Relaxed crystal structures

La2GaN3 (C2/c), relaxed in r2SCAN:
{"group": "C2/c", "cell": {"a": 5.714, "b": 10.932, "c": 11.993, "beta": 93.48}, "sites": [["La", "8f", 0.2391, 0.1053, 0.4252], ["La", "8f", 0.2395, 0.2068, 0.8491], ["Ga", "8f", 0.2308, 0.4985, 0.3372], ["N", "4e", 0, 0.5982, 0.25], ["N", "4e", 0, 0.9926, 0.25], ["N", "8f", 0.1741, 0.3229, 0.3703], ["N", "8f", 0.2176, 0.1005, 0.0286]]}

La2AlN3 (C2/c), relaxed in r2SCAN:
{"group": "C2/c", "cell": {"a": 5.668, "b": 10.857, "c": 11.972, "beta": 92.86}, "sites": [["La", "8f", 0.2434, 0.1053, 0.425], ["La", "8f", 0.2438, 0.206, 0.8502], ["Al", "8f", 0.2363, 0.4994, 0.3347], ["N", "4e", 0, 0.5855, 0.25], ["N", "4e", 0, 0.9995, 0.25], ["N", "8f", 0.178, 0.3285, 0.369], ["N", "8f", 0.2213, 0.0984, 0.0341]]}
